Relaxed structures: Cmcm ZrSi2(010) on Fd-3m Gd2Ti2O7(100)

4 cells of ZrSi2(010) on 1 of Gd2Ti2O7(100), with [001] along [011]; the film is strained by −2.2% and −2.7% in the plane and +2.2% along its normal. The learned potential PET-MAD placed the film on the substrate, for up to three pairs of terminations. DFT then relaxed up to 6 Å on each side of the interface, with the rest of the substrate held and the rest of the film rigid, and the same atoms of each slab alone.

The interface (16 Gd, 56 O, 32 Si, 16 Ti and 16 Zr atoms), relaxed in r2SCAN+rVV10:
136
Lattice="7.1646 0 0 0 7.1646 0 0 0 50.4" pbc="T T F"
O 5.03 2.014 6.877
O 5.033 5.145 6.873
Ti 4.949 3.58 7.782
Gd 5.477 7.16 7.792
O 3.422 3.583 8.91
O 3.854 -0.001 9.123
O 5.863 2.287 9.193
O 5.864 4.877 9.191
O 7.136 7.164 9.62
Gd 3.678 1.801 10.287
Gd 3.675 5.367 10.289
Ti 6.974 1.732 10.468
Ti 6.972 5.425 10.471
O 0.037 3.582 11.246
O 1.577 1.48 11.409
O 1.576 5.686 11.409
O 5.633 1.466 11.655
O 3.62 3.581 11.653
O 5.631 5.698 11.654
O 3.606 7.163 12.167
Ti 1.885 0 12.757
Gd 1.781 3.582 12.779
Gd 5.349 3.583 12.897
Ti 5.394 0 12.999
O 0 0 13.646
O 2.122 1.461 14.114
O 5.043 1.461 14.114
O 0 3.582 14.114
O 2.122 5.704 14.114
O 5.043 5.704 14.114
O 3.582 3.582 14.581
Gd 0 1.791 15.38
Ti 3.582 1.791 15.38
Gd 0 5.373 15.38
Ti 3.582 5.373 15.38
O 3.582 0 16.179
O 0 0 16.647
O 2.122 2.122 16.647
O 5.043 2.122 16.647
O 2.122 5.043 16.647
O 5.043 5.043 16.647
O 0 3.582 17.115
Gd 1.791 0 17.913
Gd 5.373 0 17.913
Ti 1.791 3.582 17.913
Ti 5.373 3.582 17.913
O 3.582 3.582 18.712
O 3.582 0 19.18
O 1.461 2.122 19.18
O 5.704 2.122 19.18
O 1.461 5.043 19.18
O 5.704 5.043 19.18
O 0 0 19.648
Ti 0 1.791 20.447
Gd 3.582 1.791 20.447
Ti 0 5.373 20.447
Gd 3.582 5.373 20.447
O 0 3.582 21.245
O 1.461 1.461 21.713
O 5.704 1.461 21.713
O 3.582 3.582 21.713
O 1.461 5.704 21.713
O 5.704 5.704 21.713
O 3.582 0 22.181
Ti 1.745 0 22.851
Gd 1.746 3.583 22.913
Ti 5.44 0 22.961
Gd 5.387 3.581 23.035
O 0.016 0.001 23.774
O 2.051 1.489 24.216
O 0.048 3.582 24.243
O 2.05 5.676 24.218
O 5.174 1.544 24.418
O 5.174 5.622 24.418
O 3.588 3.583 24.586
Ti 3.464 1.764 25.317
Ti 3.464 5.401 25.318
Gd 0.077 1.74 25.527
Gd 0.073 5.426 25.525
O 3.624 0.001 26.055
O 0.41 0 26.764
O 2.481 2.237 26.801
O 2.489 4.926 26.806
O 0.044 3.585 27.033
Gd 2.247 0 27.896
Ti 1.586 3.583 27.988
O 1.523 1.982 29.123
O 1.522 5.186 29.123
Si 5.048 0.002 29.719
Zr 7.011 1.767 30.573
Zr 7.012 5.4 30.573
Zr 3.235 1.83 30.682
Zr 3.235 5.337 30.682
Si 5.152 3.583 31.331
Si 1.542 0.001 31.661
Si 1.506 3.584 31.694
Si 3.581 0.001 32.705
Si 6.674 0.001 32.709
Si 3.384 3.584 33.028
Si 6.859 3.583 33.078
Zr 1.532 1.737 33.852
Zr 5.121 1.809 33.908
Zr 1.532 5.43 33.852
Zr 5.121 5.358 33.908
Si 1.536 0.002 36.049
Si 5.119 0.002 36.049
Si 3.329 1.792 36.047
Si 6.911 1.792 36.047
Si 1.536 3.584 36.049
Si 5.119 3.584 36.049
Si 3.329 5.374 36.047
Si 6.911 5.374 36.047
Zr 3.327 0 38.213
Zr 6.909 0 38.213
Zr 3.327 3.582 38.213
Zr 6.909 3.582 38.213
Si 1.536 1.791 39.062
Si 5.118 1.791 39.062
Si 1.536 5.373 39.062
Si 5.118 5.373 39.062
Si 3.33 1.791 40.617
Si 6.913 1.791 40.617
Si 3.33 5.373 40.617
Si 6.913 5.373 40.617
Zr 1.538 0.001 41.404
Zr 5.121 0.001 41.404
Zr 1.538 3.583 41.404
Zr 5.121 3.583 41.404
Si 3.332 0.003 43.611
Si 6.915 0.003 43.611
Si 1.536 1.79 43.613
Si 5.118 1.79 43.613
Si 3.332 3.586 43.611
Si 6.915 3.586 43.611
Si 1.536 5.372 43.613
Si 5.118 5.372 43.613

The strained slab of Cmcm ZrSi2(010) alone (32 Si and 16 Zr atoms), relaxed in r2SCAN+rVV10:
48
Lattice="7.1646 0 0 0 7.1646 0 0 0 28" pbc="T T F"
Si 5.104 0.003 7.013
Si 1.521 3.585 7.651
Zr 3.378 1.733 8.129
Zr 6.831 1.732 8.128
Zr 3.378 5.438 8.129
Zr 6.831 5.438 8.128
Si 1.522 0.003 8.992
Si 5.105 3.585 8.971
Si 3.496 0.003 10.238
Si 6.713 0.003 10.239
Si 3.117 3.585 10.172
Si 7.093 3.585 10.171
Zr 1.523 1.706 11.246
Zr 1.522 5.464 11.246
Zr 5.105 1.894 11.251
Zr 5.105 5.277 11.251
Si 1.522 0.004 13.421
Si 5.104 0.004 13.421
Si 3.315 1.794 13.418
Si 6.897 1.794 13.418
Si 1.522 3.586 13.421
Si 5.104 3.586 13.421
Si 3.315 5.376 13.418
Si 6.897 5.376 13.418
Zr 3.313 0.002 15.584
Zr 6.895 0.002 15.584
Zr 3.313 3.584 15.584
Zr 6.895 3.584 15.584
Si 1.522 1.793 16.434
Si 5.104 1.793 16.434
Si 1.522 5.375 16.434
Si 5.104 5.375 16.434
Si 3.316 1.792 17.988
Si 6.899 1.792 17.988
Si 3.316 5.375 17.988
Si 6.899 5.375 17.988
Zr 1.524 0.002 18.776
Zr 5.107 0.002 18.776
Zr 1.524 3.585 18.776
Zr 5.107 3.585 18.776
Si 3.318 0.005 20.983
Si 6.901 0.005 20.983
Si 1.522 1.792 20.984
Si 5.104 1.792 20.984
Si 3.318 3.588 20.983
Si 6.901 3.588 20.983
Si 1.522 5.374 20.984
Si 5.104 5.374 20.984

The interface (16 Gd, 56 O, 32 Si, 16 Ti and 16 Zr atoms), relaxed in r2SCAN+rVV10:
136
Lattice="7.1646 0 0 0 7.1646 0 0 0 50.4" pbc="T T F"
O 5.513 2.291 7.296
Gd 5.752 0.437 8.548
Ti 5.379 3.554 8.55
O 6.356 5.143 9.033
O 3.74 3.996 9.15
O 3.885 0.129 9.45
O 1.278 2.473 9.575
O 5.597 2.273 9.824
O 0.008 0.127 10.18
Gd 3.258 2.054 10.413
Ti 7.054 5.514 10.805
Gd 3.554 5.621 10.81
Ti 0.162 1.99 10.856
O 0 3.735 11.707
O 5.591 5.749 11.84
O 1.519 5.792 11.777
O 1.574 1.573 12.035
O 3.566 3.656 11.965
O 5.838 1.506 12.19
O 3.573 7.155 12.583
Gd 5.361 3.546 13.236
Ti 1.835 0.036 13.3
Ti 5.386 0.123 13.278
Gd 1.836 3.604 13.3
O 0 0 14.065
O 2.122 1.461 14.532
O 5.043 1.461 14.532
O 0 3.582 14.532
O 2.122 5.704 14.532
O 5.043 5.704 14.532
O 3.582 3.582 15
Gd 0 1.791 15.799
Ti 3.582 1.791 15.799
Gd 0 5.373 15.799
Ti 3.582 5.373 15.799
O 3.582 0 16.598
O 0 0 17.065
O 2.122 2.122 17.065
O 5.043 2.122 17.065
O 2.122 5.043 17.065
O 5.043 5.043 17.065
O 0 3.582 17.533
Gd 1.791 0 18.332
Gd 5.373 0 18.332
Ti 1.791 3.582 18.332
Ti 5.373 3.582 18.332
O 3.582 3.582 19.131
O 3.582 0 19.598
O 1.461 2.122 19.598
O 5.704 2.122 19.598
O 1.461 5.043 19.598
O 5.704 5.043 19.598
O 0 0 20.066
Ti 0 1.791 20.865
Gd 3.582 1.791 20.865
Ti 0 5.373 20.865
Gd 3.582 5.373 20.865
O 0 3.582 21.664
O 1.461 1.461 22.131
O 5.704 1.461 22.131
O 3.582 3.582 22.131
O 1.461 5.704 22.131
O 5.704 5.704 22.131
O 3.582 0 22.599
Gd 5.423 3.563 23.348
Ti 1.778 7.045 23.413
Ti 5.361 7.107 23.357
Gd 1.814 3.564 23.472
O 7.152 7.152 24.178
O 2.133 5.668 24.557
O 5.039 5.661 24.571
O 7.147 3.513 24.711
O 5.145 1.395 24.864
O 2.03 1.498 24.891
O 3.672 3.465 24.917
Ti 3.617 1.755 25.843
Ti 3.715 5.195 25.944
Gd 7.018 5.41 25.879
Gd 7.154 1.658 25.952
O 3.542 7.069 26.44
O 1.994 4.447 26.768
O 5.065 4.732 26.993
O 0.355 7.054 27.11
O 3.538 2.204 27.774
Gd 2.187 0.259 28.165
O 0.87 2.299 28.209
Ti 2.263 3.581 28.37
O 2.338 5.423 29.091
Si 5.935 0.081 29.74
Zr 4.201 1.999 30.287
Zr 0.488 2.009 30.361
Zr 4.06 5.496 30.406
Zr 0.653 5.524 30.509
Si 2.358 3.597 31.234
Si 5.933 3.792 31.199
Si 2.365 0.284 31.289
Si 4.42 0.21 32.364
Si 0.358 0.205 32.465
Si 4.145 3.744 32.73
Si 0.576 3.745 32.755
Zr 2.372 1.911 33.535
Zr 2.373 5.615 33.514
Zr 5.941 2 33.607
Zr 5.942 5.524 33.592
Si 2.366 0.182 35.731
Si 5.948 0.182 35.731
Si 0.576 1.972 35.728
Si 4.159 1.972 35.728
Si 2.366 3.764 35.731
Si 5.948 3.764 35.731
Si 0.576 5.554 35.728
Si 4.159 5.554 35.728
Zr 0.575 0.18 37.894
Zr 4.157 0.18 37.894
Zr 0.575 3.762 37.894
Zr 4.157 3.762 37.894
Si 2.366 1.971 38.744
Si 5.948 1.971 38.744
Si 2.366 5.554 38.744
Si 5.948 5.554 38.744
Si 0.578 1.971 40.299
Si 4.16 1.971 40.299
Si 0.578 5.553 40.299
Si 4.16 5.553 40.299
Zr 2.368 0.181 41.086
Zr 5.951 0.181 41.086
Zr 2.368 3.763 41.086
Zr 5.951 3.763 41.086
Si 0.58 0.183 43.293
Si 4.162 0.183 43.293
Si 2.366 1.97 43.294
Si 5.948 1.97 43.294
Si 0.58 3.766 43.293
Si 4.162 3.766 43.293
Si 2.366 5.553 43.294
Si 5.948 5.553 43.294

The interface (16 Gd, 56 O, 32 Si, 16 Ti and 16 Zr atoms), relaxed in r2SCAN+rVV10:
136
Lattice="7.1646 0 0 0 7.1646 0 0 0 51.2" pbc="T T F"
O 5.03 2.014 6.849
O 5.033 5.145 6.844
Ti 4.949 3.58 7.753
Gd 5.477 7.16 7.763
O 3.422 3.583 8.881
O 3.854 -0.001 9.095
O 5.863 2.287 9.164
O 5.864 4.877 9.162
O 7.136 7.164 9.591
Gd 3.678 1.801 10.258
Gd 3.675 5.367 10.26
Ti 6.974 1.732 10.439
Ti 6.972 5.425 10.442
O 0.037 3.582 11.217
O 1.577 1.48 11.38
O 1.576 5.686 11.38
O 5.633 1.466 11.626
O 3.62 3.581 11.624
O 5.631 5.698 11.626
O 3.606 7.163 12.138
Ti 1.885 0 12.728
Gd 1.781 3.582 12.75
Gd 5.349 3.583 12.869
Ti 5.394 0 12.97
O 0 0 13.617
O 2.122 1.461 14.085
O 5.043 1.461 14.085
O 0 3.582 14.085
O 2.122 5.704 14.085
O 5.043 5.704 14.085
O 3.582 3.582 14.553
Gd 0 1.791 15.351
Ti 3.582 1.791 15.351
Gd 0 5.373 15.351
Ti 3.582 5.373 15.351
O 3.582 0 16.151
O 0 0 16.618
O 2.122 2.122 16.618
O 5.043 2.122 16.618
O 2.122 5.043 16.618
O 5.043 5.043 16.618
O 0 3.582 17.086
Gd 1.791 0 17.885
Gd 5.373 0 17.885
Ti 1.791 3.582 17.885
Ti 5.373 3.582 17.885
O 3.582 3.582 18.683
O 3.582 0 19.151
O 1.461 2.122 19.151
O 5.704 2.122 19.151
O 1.461 5.043 19.151
O 5.704 5.043 19.151
O 0 0 19.619
Ti 0 1.791 20.418
Gd 3.582 1.791 20.418
Ti 0 5.373 20.418
Gd 3.582 5.373 20.418
O 0 3.582 21.217
O 1.461 1.461 21.684
O 5.704 1.461 21.684
O 3.582 3.582 21.684
O 1.461 5.704 21.684
O 5.704 5.704 21.684
O 3.582 0 22.152
Ti 1.732 0 22.81
Ti 5.419 0 22.927
Gd 1.739 3.583 22.866
Gd 5.369 3.583 23.029
O 0.022 0.001 23.771
O 2.086 1.47 24.174
O 0.051 3.583 24.2
O 2.085 5.696 24.174
O 5.154 1.529 24.401
O 5.154 5.638 24.401
O 3.598 3.583 24.645
Ti 3.46 1.739 25.316
Ti 3.46 5.427 25.316
Gd 0.101 1.723 25.468
Gd 0.101 5.443 25.468
O 3.608 0.001 26.192
O 2.319 2.222 26.733
O 2.319 4.944 26.734
O 0.342 0.001 26.801
O 7.066 3.584 26.922
Ti 1.432 3.584 27.844
Gd 2.101 0.004 27.986
O 1.359 2.072 29.04
O 1.36 5.092 29.042
Si 1.292 1.841 30.736
Si 1.293 5.329 30.738
Si 4.845 1.786 31.179
Si 4.848 5.383 31.283
Zr 3.044 0.008 31.834
Zr 6.67 0.008 31.801
Zr 3.057 3.581 31.884
Zr 6.663 3.58 31.858
Si 1.269 0.005 33.972
Si 4.856 0.004 33.986
Si 3.061 1.787 33.999
Si 6.645 1.787 33.987
Si 1.271 3.583 33.985
Si 4.856 3.584 33.993
Si 3.062 5.384 34.002
Si 6.644 5.382 33.99
Zr 1.269 1.794 36.184
Zr 4.852 1.794 36.184
Zr 1.269 5.376 36.184
Zr 4.852 5.376 36.184
Si 3.061 0.003 37.034
Si 6.643 0.003 37.034
Si 3.061 3.585 37.034
Si 6.643 3.585 37.034
Si 3.062 1.797 38.574
Si 6.644 1.797 38.574
Si 3.062 5.379 38.574
Si 6.644 5.379 38.574
Zr 1.271 0.006 39.425
Zr 4.853 0.006 39.425
Zr 1.271 3.588 39.425
Zr 4.853 3.588 39.425
Si 3.063 0.003 41.587
Si 6.646 0.003 41.587
Si 1.273 1.796 41.584
Si 4.855 1.796 41.584
Si 3.063 3.586 41.587
Si 6.646 3.586 41.587
Si 1.273 5.378 41.584
Si 4.855 5.378 41.584
Zr 3.063 1.792 43.719
Zr 6.645 1.792 43.719
Zr 3.063 5.375 43.719
Zr 6.645 5.375 43.719
Si 1.271 0.001 44.394
Si 4.854 0.001 44.394
Si 1.271 3.583 44.394
Si 4.854 3.583 44.394

The strained slab of Cmcm ZrSi2(010) alone (32 Si and 16 Zr atoms), relaxed in r2SCAN+rVV10:
48
Lattice="7.1646 0 0 0 7.1646 0 0 0 26.88" pbc="T T F"
Si 1.238 1.798 6.929
Si 4.82 1.798 6.929
Si 1.238 5.38 6.929
Si 4.82 5.38 6.929
Zr 3.029 0.006 7.496
Zr 6.611 0.006 7.496
Zr 3.029 3.589 7.496
Zr 6.611 3.589 7.496
Si 1.238 0.006 9.64
Si 4.82 0.006 9.64
Si 3.029 1.798 9.648
Si 6.612 1.798 9.648
Si 1.238 3.589 9.64
Si 4.82 3.589 9.64
Si 3.029 5.38 9.648
Si 6.612 5.38 9.648
Zr 1.238 1.798 11.82
Zr 4.82 1.798 11.82
Zr 1.238 5.38 11.82
Zr 4.82 5.38 11.82
Si 3.029 0.007 12.669
Si 6.612 0.007 12.669
Si 3.029 3.589 12.669
Si 6.612 3.589 12.669
Si 3.031 1.801 14.21
Si 6.613 1.801 14.21
Si 3.031 5.383 14.21
Si 6.613 5.383 14.21
Zr 1.239 0.01 15.061
Zr 4.822 0.01 15.061
Zr 1.239 3.592 15.061
Zr 4.822 3.592 15.061
Si 3.032 0.007 17.223
Si 6.614 0.007 17.223
Si 1.242 1.8 17.22
Si 4.824 1.8 17.22
Si 3.032 3.59 17.223
Si 6.614 3.59 17.223
Si 1.242 5.382 17.22
Si 4.824 5.382 17.22
Zr 3.032 1.796 19.355
Zr 6.614 1.796 19.355
Zr 3.032 5.379 19.355
Zr 6.614 5.379 19.355
Si 1.24 0.005 20.03
Si 4.822 0.005 20.03
Si 1.24 3.587 20.03
Si 4.822 3.587 20.03
